Relaxed structures: amorphous Si59B41 oxynitride with 52% N

A learned potential made each cell by melting and quenching, and DFT then relaxed it at 0 K.

A cell of the glass, with its volume free (B17N31O29Si25), relaxed in r2SCAN+rVV10:
102
Lattice="10.4324 0 0 0 10.4324 0 0 0 10.4324" pbc="T T T"
O 4.887 2.016 0.13
Si 6.008 3.187 0.055
N 9.409 0.864 0.304
N 6.013 7.138 0.369
Si 4.911 5.835 0.463
O 10.046 5.154 0.645
N 7.569 2.554 0.661
O 8.387 7.097 0.848
N 3.362 8.879 1.045
N 5.674 4.43 1.132
O 1.465 3.681 1.235
B 7.114 7.135 1.243
Si 1.985 9.983 1.204
N 2.464 1.231 1.258
B 8.481 3.174 1.427
B 9.139 0.276 1.609
O 8.536 9.499 1.646
B 0.169 4.529 1.76
N 3.9 5.965 1.859
N 9.509 3.483 2.212
Si 3.487 7.566 2.218
Si 2.232 2.589 2.322
Si 4.757 4.606 2.591
O 1.351 9.809 2.695
O 9.343 0.912 2.793
O 0.76 5.279 2.809
N 7.059 7.428 2.809
Si 8.604 8.416 2.846
N 3.736 3.217 2.919
O 10.008 7.673 2.881
O 2.094 7.577 3.041
B 5.904 8.393 3.22
O 4.638 8.022 3.276
Si 9.93 2.295 3.384
B 1.691 8.801 3.549
O 6.203 9.668 3.542
N 1.138 2.458 3.674
Si 10.365 6.313 3.71
N 5.867 4.981 3.933
N 8.869 5.544 4.092
Si 7.226 6.067 4.101
O 8.419 9.228 4.254
B 7.313 10.036 4.258
O 3.532 0.824 4.391
Si 3.962 2.399 4.438
O 7.24 0.794 4.865
O 9.365 2.418 4.907
N 1.848 9.016 4.931
O 5.416 2.788 4.95
B 5.692 4.135 5.17
O 2.868 3.096 5.415
N 0.263 6.784 5.388
Si 1.33 2.552 5.506
Si 2.633 10.417 5.498
N 7.498 6.704 5.703
Si 8.337 1.487 5.804
Si 9.113 6.057 5.767
N 1.29 0.916 6.05
O 5.462 7.87 6.138
Si 1.415 7.88 6.152
O 5.801 4.636 6.377
O 9.164 0.344 6.553
B 6.412 6.955 6.621
O 7.56 2.569 6.686
O 2.91 7.355 6.672
N 3.63 9.946 6.819
O 9.41 4.934 6.857
N 0.995 3.447 7.016
Si 0.228 0.084 7.143
Si 4.209 8.341 7.096
O 3.439 1.81 7.519
B 10.1 3.924 7.484
O 3.702 4.382 7.48
N 0.704 8.866 7.459
Si 2.641 3.235 7.809
B 3.519 0.489 7.889
N 6.228 6.382 7.935
Si 5.212 4.953 7.999
Si 7.686 2.946 8.24
O 9.291 3.384 8.484
O 0.148 0.787 8.612
N 4.921 8.508 8.702
N 6.299 3.747 8.885
O 7.75 1.464 8.986
Si 6.375 7.637 9.113
N 7.947 8.186 9.078
Si 0.899 8.321 9.151
N 3.37 0.159 9.29
N 2.464 7.65 9.309
N 4.142 5.667 9.445
B 2.778 6.219 9.432
N 2.502 2.991 9.546
N 10.217 7.127 9.661
Si 3.641 8.892 9.747
N 1.641 5.359 9.827
B 10.42 0.297 9.873
B 8.799 7.514 9.916
Si 3.334 1.609 10.234
B 8.275 1.554 10.219
B 0.335 5.921 10.192
B 1.897 4.011 10.308
N 0.859 9.656 10.335

A cell of the glass, with its volume free (B18N32O29Si25), relaxed in r2SCAN+rVV10:
104
Lattice="10.7602 0 0 0 10.7602 0 0 0 10.7602" pbc="T T T"
N 1.987 4.912 0.116
Si 6.054 0.943 0.335
B 3.63 10.032 0.429
O 7.365 0.036 0.609
O 9.295 1.558 0.632
O 2.804 2.37 0.566
Si 3.298 3.913 0.61
Si 1.275 1.963 0.818
Si 0.422 4.78 0.936
Si 7.649 7.172 0.875
Si 0.999 9.929 1.08
N 5.587 2.32 1.275
O 3.039 6.729 1.379
Si 8.76 0.229 1.462
O 0.474 3.238 1.47
O 6.826 8.441 1.468
N 3.927 9.21 1.525
N 10.005 9.792 1.61
O 1.234 0.672 1.768
N 1.295 8.482 1.919
O 3.916 4.212 2.083
O 8.184 6.287 2.086
O 10.756 5.624 2.279
Si 5.437 8.799 2.251
Si 2.959 8.013 2.36
Si 5.212 3.365 2.589
O 6.526 4.329 2.782
O 8.151 0.484 2.947
N 4.843 7.401 2.958
Si 10.715 8.752 2.978
Si 9.394 6.006 3.134
O 5.599 10.073 3.254
B 7.295 4.272 3.886
N 9.79 7.545 3.905
B 5.155 6.656 3.994
O 2.732 8.292 3.992
O 4.848 2.872 4.074
N 8.652 4.805 4.129
N 0.805 9.785 4.109
B 8.493 0.172 4.237
B 2.228 9.536 4.296
B 0.279 0.281 4.464
N 9.7 0.761 4.737
Si 4.941 10.392 4.713
N 3.18 10.575 4.738
N 1.153 1.33 4.949
O 7.8 9.975 4.921
B 2.531 1.074 5.112
N 7.141 3.44 5.107
N 5.458 5.977 5.084
O 5.759 0.902 5.272
B 8.559 3.842 5.255
Si 5.7 2.521 5.436
B 7.002 9.046 5.495
Si 9.318 7.721 5.614
O 5.611 9.16 5.639
O 3.241 2.045 5.741
Si 10.5 1.88 5.765
N 7.556 7.774 5.913
N 9.551 3.286 6.129
Si 6.19 6.782 6.29
O 9.764 6.363 6.428
N 9.994 9.043 6.365
N 5.135 2.576 7.185
B 0.13 9.219 7.247
Si 3.446 2.14 7.332
N 10.589 1.537 7.477
O 7.725 1.885 7.486
N 3.047 5.688 7.461
Si 9.182 2.552 7.692
B 2.499 4.554 7.732
B 9.718 6.223 7.783
N 5.584 6.463 7.821
N 2.2 3.244 7.948
O 6 0.101 8.103
N 2.537 0.862 8.155
Si 6.267 1.721 8.167
B 4.123 6.198 8.194
O 8.98 5.143 8.29
N 1.048 9.111 8.283
O 3.809 9.317 8.439
Si 1.175 1.893 8.466
N 10.32 7.048 8.784
Si 2.412 10.059 8.857
B 0.75 7.845 8.965
Si 5.21 9.857 9.081
N 9.273 3.052 9.35
O 6.141 8.571 9.395
B 9.403 4.462 9.457
Si 5.72 7.006 9.469
N 4.068 6.592 9.61
N 6.235 2.117 9.801
N 0.521 1.753 10.046
O 1.557 7.459 9.987
B 9.77 6.641 10.103
B 9.885 2.085 10.282
O 4.593 3.941 10.343
N 9.973 5.233 10.527
N 4.785 10.676 10.521
O 6.694 6.347 10.588
Si 2.683 6.482 10.603
N 2.265 10.087 10.58
B 5.493 2.962 10.677
O 8.981 7.543 10.74

A cell of the glass, with its volume free (B17N31O29Si25), relaxed in r2SCAN+rVV10:
102
Lattice="10.6491 0 0 0 10.6491 0 0 0 10.6491" pbc="T T T"
Si 9.976 3.709 0.079
B 4.866 3.278 0.208
O 3.584 2.798 0.347
Si 0.215 0.806 0.406
B 6.275 1.224 0.43
O 7.546 8.76 0.463
B 3.62 1.445 0.656
O 5.886 2.518 0.767
Si 0.692 8.417 0.774
Si 6.047 9.058 0.859
N 0.245 2.49 0.973
O 9.122 4.541 1.181
N 5.953 0.087 1.295
N 0.859 10.108 1.318
O 3.891 1.091 1.962
N 1.032 5.228 1.962
B 4.583 6.801 2.182
N 5.585 7.818 2.157
B 4.993 0.392 2.342
Si 0.669 3.504 2.336
N 3.835 5.811 2.46
N 0.699 8.072 2.466
B 0.564 9.537 2.643
Si 8.842 4.658 2.774
N 7.209 4.559 2.99
Si 2.422 5.106 3.023
Si 0.403 6.486 3.048
N 2.213 3.373 3.163
N 9.357 6.237 3.316
B 6.272 7.536 3.31
B 6.668 3.489 3.424
N 9.964 3.494 3.429
O 8.824 8.601 3.582
B 8.527 7.294 3.718
N 5.265 10.585 3.705
N 0.06 10.285 3.798
O 8.003 0.412 3.876
N 5.992 2.466 4.007
N 2.616 0.553 4.128
N 1.512 5.966 4.314
N 7.092 7.185 4.279
Si 6.538 0.87 4.415
Si 2.462 2.235 4.397
Si 9.143 9.98 4.362
O 3.526 8.619 4.475
Si 3.872 10.214 4.632
Si 1.134 0.295 4.937
B 5.064 3.068 5.019
Si 10.243 3.114 5.081
N 0.907 1.994 5.213
O 3.789 2.696 5.217
O 4.297 6.545 5.436
B 1.254 5.195 5.524
B 3.518 7.715 5.493
O 8.828 2.589 5.706
O 5.579 4.091 5.71
O 0.086 4.51 5.795
Si 7.17 7.453 6.034
O 9.206 9.877 5.968
N 6.613 0.936 6.156
O 1.573 10.006 6.154
O 4.294 10.399 6.181
O 6.322 8.807 6.272
O 2.29 4.968 6.413
N 8.836 7.37 6.543
Si 7.774 2.053 6.844
Si 3.464 6.016 6.795
N 2.822 7.672 6.779
N 6.991 6.031 6.927
Si 5.765 10.236 6.856
Si 6.068 4.651 7.145
B 8.409 6.157 7.271
Si 9.349 8.85 7.31
Si 1.801 8.953 7.377
N 7.196 3.467 7.729
O 0.257 8.763 7.786
O 8.619 1.19 7.902
N 4.565 5.212 7.882
N 9.047 5.218 8.177
O 0.735 6.341 8.318
O 5.427 10.169 8.416
B 8.362 3.957 8.545
N 8.329 9.184 8.549
B 10.383 5.441 8.698
N 2.645 9.652 8.695
B 4.203 5.01 9.252
Si 4.204 9.819 9.412
B 2.289 0.181 9.498
Si 8.45 1.399 9.497
N 8.878 3.079 9.59
O 1.095 0.79 9.652
O 3.004 5.455 9.709
Si 1.5 6.008 9.79
O 6.904 1.08 9.894
N 0.274 4.814 9.886
O 5.109 4.384 10.101
Si 8.77 9.302 10.11
N 3.493 0.492 10.251
O 4.854 8.716 10.446
N 9.294 0.338 10.533
O 1.683 7.398 10.633
O 9.954 8.301 10.637

A cell of the glass, with its volume free (B17N31O29Si25), relaxed in r2SCAN+rVV10:
102
Lattice="11.0372 0 0 0 11.0372 0 0 0 11.0372" pbc="T T T"
N 2.218 8.065 0.011
Si 7.472 8.643 0.037
Si 6.244 1.745 0.092
O 7.868 1.726 0.234
Si 10.266 8.791 0.255
O 1.379 3.157 0.393
O 10.631 7.205 0.368
B 1.579 8.976 0.623
O 10.225 0.754 0.786
O 10.389 4.85 0.837
O 2.93 5.621 0.753
O 8.809 8.967 0.916
N 0.487 9.747 0.998
B 10.089 6.162 1.061
N 6.191 9.023 1.09
B 0.368 0.157 1.169
B 5.82 10.404 1.155
N 5.545 2.436 1.483
Si 7.821 5.175 1.49
O 1.399 0.875 1.683
Si 1.593 2.497 1.857
N 8.946 6.377 1.941
N 6.2 5.244 2.058
O 7.989 3.651 2.159
B 2.705 5.662 2.166
O 3.084 2.869 2.329
B 6.205 8.389 2.434
O 5.753 10.969 2.433
Si 6.373 3.584 2.468
B 5.119 6.069 2.496
N 1.444 5.743 2.741
O 5.352 7.397 2.678
Si 4.438 2.181 2.885
O 0.52 3.122 2.874
O 3.907 5.588 2.872
B 9.157 6.2 3.376
Si 0.543 4.66 3.526
N 6.998 8.959 3.504
O 3.735 0.931 3.661
O 7.873 0.577 3.844
Si 6.609 10.597 3.833
N 5.583 3.07 3.922
N 9.936 5.081 3.878
N 8.315 6.893 4.298
B 7.947 8.31 4.351
B 9.064 4.105 4.493
N 9.543 2.759 4.778
N 7.739 4.542 4.933
Si 3.841 10.957 4.898
O 2.726 9.778 5.017
O 0.784 1.261 5.119
Si 8.568 1.379 5.097
N 1.02 4.088 5.192
B 7.686 5.983 5.195
O 8.571 9.12 5.243
N 5.566 10.726 5.234
Si 6.513 3.401 5.396
Si 0.077 2.687 5.475
O 7.223 1.993 5.842
N 9.476 0.24 5.993
O 6.993 6.522 6.243
B 8.987 9.934 6.23
Si 0.103 0.557 6.488
B 5.121 0.051 6.613
N 3.714 0.326 6.594
Si 1.342 4.926 6.561
Si 2.444 10.087 6.692
N 5.944 4.022 6.913
N 10.922 2.241 7.177
O 2.826 4.908 7.176
N 0.924 10.396 7.196
Si 6.04 5.745 7.286
N 0.218 5.783 7.399
N 4.622 6.626 7.353
O 3.086 8.842 7.519
O 8.884 9.481 7.504
B 3.492 5.881 7.911
N 5.822 0.205 7.995
O 8.405 3.178 8.024
Si 9.765 2.321 8.407
Si 6.911 3.694 8.351
Si 4.03 7.913 8.394
B 5.871 1.419 8.565
B 0.537 5.663 8.668
N 6.793 5.349 8.813
Si 9.001 10.13 8.971
N 9.297 0.779 9.126
N 3.163 6.583 9.119
O 4.997 8.898 9.248
N 6.09 2.459 9.39
Si 5.927 10.208 9.466
N 7.513 9.714 9.741
O 10.133 9.245 9.752
N 0.954 5.37 9.914
N 10.189 2.933 9.991
B 7.299 5.863 10.04
O 7.313 7.164 10.449
Si 2.293 6.452 10.577
Si 9.38 1.542 10.694
Si 0.204 4.031 10.767
N 5.595 0.138 10.933
O 7.812 4.928 10.907

A cell of the glass, with its volume free (B18N32O29Si25), relaxed in r2SCAN+rVV10:
104
Lattice="11.2105 0 0 0 11.2105 0 0 0 11.2105" pbc="T T T"
N 4.502 7.09 0.095
N 8.263 4.87 0.218
Si 2.801 7.264 0.236
N 7.687 1.9 0.294
Si 8.869 3.29 0.46
N 1.995 0.052 0.586
O 6.64 9.148 0.616
B 0.999 1.08 0.817
Si 8.244 8.913 0.999
N 2.157 5.853 1.089
O 2.445 8.582 1.122
O 8.822 7.435 1.215
B 5.126 6.526 1.279
B 7.191 1.229 1.358
Si 7.992 6.047 1.434
O 6.479 6.551 1.395
B 0.949 5.614 1.729
Si 2.641 10.094 1.666
O 4.197 10.577 1.793
O 0.128 0.917 1.923
N 9.571 3.124 2.03
B 3.168 5.053 1.969
N 4.347 5.904 2.293
N 6.746 0.546 2.41
N 11.109 5.379 2.433
O 8.495 9.731 2.37
N 2.97 3.797 2.521
Si 10.341 1.832 2.734
O 8.404 5.425 2.865
Si 5.096 0.029 2.952
Si 9.793 4.605 3.064
O 2.015 10.161 3.143
Si 7.428 10.388 3.395
N 4.385 1.351 3.739
Si 3.806 3.084 3.749
N 5.84 9.903 3.786
Si 4.641 5.899 3.96
O 10.793 9.999 3.955
N 10.018 1.456 4.305
Si 1.094 9.569 4.335
N 5.015 4.251 4.445
O 5.612 7.152 4.396
O 1.264 7.958 4.506
O 9.804 4.045 4.575
O 3.218 6.166 4.739
N 8.309 10.516 4.836
Si 9.929 11.03 4.849
Si 5.356 8.696 4.954
B 3.772 1.322 5.066
O 3.09 2.524 5.183
N 3.684 8.794 5.304
Si 2.559 7.476 5.376
Si 9.671 2.766 5.603
B 5.167 4.233 5.816
N 1.517 10.317 5.824
N 3.973 0.352 6.138
O 8.106 2.498 6.093
N 6.27 9.124 6.328
Si 3.139 10.087 6.332
Si 7.728 10.034 6.369
O 10.47 11.029 6.364
B 0.633 0.009 6.542
N 10.6 2.783 6.918
O 5.787 1.727 6.964
O 2.178 7.264 6.959
N 5.247 4.406 7.087
B 4.859 0.748 7.193
O 6.808 6.631 7.191
O 7.74 0.12 7.294
O 1.104 1.013 7.295
Si 7.377 1.687 7.301
O 8.445 8.893 7.342
B 0.4 2.216 7.644
Si 6.98 8.17 7.631
Si 5.659 5.716 7.965
N 3.302 9.478 7.956
Si 3.05 7.769 8.248
O 4.807 0.142 8.417
N 4.44 6.869 8.473
O 8.499 4.38 8.697
N 7.854 2.058 8.942
B 3.956 10.381 8.857
N 0.794 2.696 8.972
B 8.813 3.14 9.138
N 6.377 8.573 9.257
B 9.81 7.678 9.433
N 10.93 8.425 9.41
N 8.772 6.931 9.524
N 6.308 5.696 9.591
O 2.71 1.195 9.729
B 0.908 8.004 9.655
Si 7.999 5.506 9.777
N 2.19 7.578 9.81
B 1.649 2.021 9.887
Si 5.437 7.167 9.866
O 6.853 0.081 10.08
B 7.473 1.298 10.098
B 11.143 2.722 10.142
O 3.665 10.338 10.227
N 9.769 2.968 10.262
Si 7.086 9.708 10.322
B 2.814 0.143 10.603
O 8.706 9.618 10.792
N 0.889 2.163 11.135

A cell of the glass, with its volume free (B17N31O29Si25), relaxed in r2SCAN+rVV10:
102
Lattice="10.4706 0 0 0 10.4706 0 0 0 10.4706" pbc="T T T"
Si 1.012 6.185 0.074
N 9.841 3.083 0.295
N 6.097 3.859 0.257
Si 4.846 7.504 0.287
Si 1.13 3.135 0.353
O 4.386 5.954 0.528
B 7.042 2.851 0.633
O 9.663 8.644 0.669
N 3.333 0.43 1.306
Si 5.154 4.784 1.345
Si 3.419 9.17 1.349
N 8.983 4.877 1.628
O 0.71 6.689 1.594
N 6.411 0.366 1.712
N 1.815 2.522 1.801
N 4.937 8.441 1.757
B 2.305 1.125 2.009
N 7.599 2.616 1.998
Si 10.039 7.836 2.037
Si 9.158 3.22 2.067
O 2.14 8.777 2.239
O 4.132 3.904 2.282
O 6.054 5.596 2.44
B 6.886 1.47 2.533
Si 5.845 9.512 2.689
B 8.602 5.628 2.774
N 8.781 7.025 2.914
B 1.265 9.619 2.873
O 1.582 0.477 3.025
B 1.342 3.01 3.163
N 10.346 2.937 3.343
N 0.029 8.994 3.258
O 7.181 9.043 3.475
Si 3.801 4.256 3.848
O 8.047 4.871 3.846
N 6.471 1.559 3.871
O 3.377 5.827 3.901
N 4.792 10.09 3.946
Si 6.469 5.345 3.999
Si 7.839 7.769 4.19
N 2.284 3.428 4.318
B 5.36 0.826 4.401
O 0.979 6.938 4.543
O 3.323 8.295 4.608
B 10.119 2.51 4.729
N 5.399 4.173 4.667
O 6.612 6.804 4.689
Si 2.593 6.903 4.812
Si 0.051 8.284 4.84
B 3.758 9.568 4.805
O 9.348 1.492 5.156
Si 6.148 2.689 5.156
N 4.928 1.575 5.539
N 8.92 8.135 5.478
O 0.384 3.105 5.733
B 1.647 3.562 5.701
O 0.869 9.138 5.918
N 3.194 10.374 5.869
O 7.413 2.674 6.153
B 3.9 1.059 6.317
O 2.678 6.44 6.364
Si 8.516 1.533 6.586
O 8.126 10.438 6.831
B 1.692 5.681 6.906
Si 1.938 9.836 6.905
Si 8.394 8.805 7.009
N 2.017 4.232 7.06
O 0.451 6.208 7.197
O 3.62 1.64 7.517
O 1.103 0.523 7.666
N 6.991 8.119 7.7
O 9.15 2.135 7.964
N 6.033 5.594 8.048
O 2.646 8.858 7.977
O 5.976 2.895 8.214
B 6.313 6.894 8.335
N 9.599 8.538 8.294
Si 0.004 7.09 8.502
Si 4.646 2.139 8.67
Si 2.244 3.771 8.7
B 1.152 0.811 9.042
Si 6.429 4.304 8.956
B 6.871 8.612 9.07
O 8.065 4.327 9.243
B 2.541 8.245 9.193
O 1.299 2.44 9.265
O 3.703 3.348 9.26
N 1.475 7.342 9.393
O 2.403 0.457 9.631
Si 9.137 1.831 9.578
N 6.1 7.581 9.68
N 7.545 9.721 9.722
N 10.214 0.494 9.775
N 4.914 0.84 9.776
N 9.923 6.063 9.768
Si 9.301 9.485 9.773
N 7.537 1.829 10.167
N 1.702 4.633 10.194
B 3.56 0.59 10.334
N 3.475 8.442 10.28
Si 6.546 0.472 10.449
Si 9.092 4.78 10.381
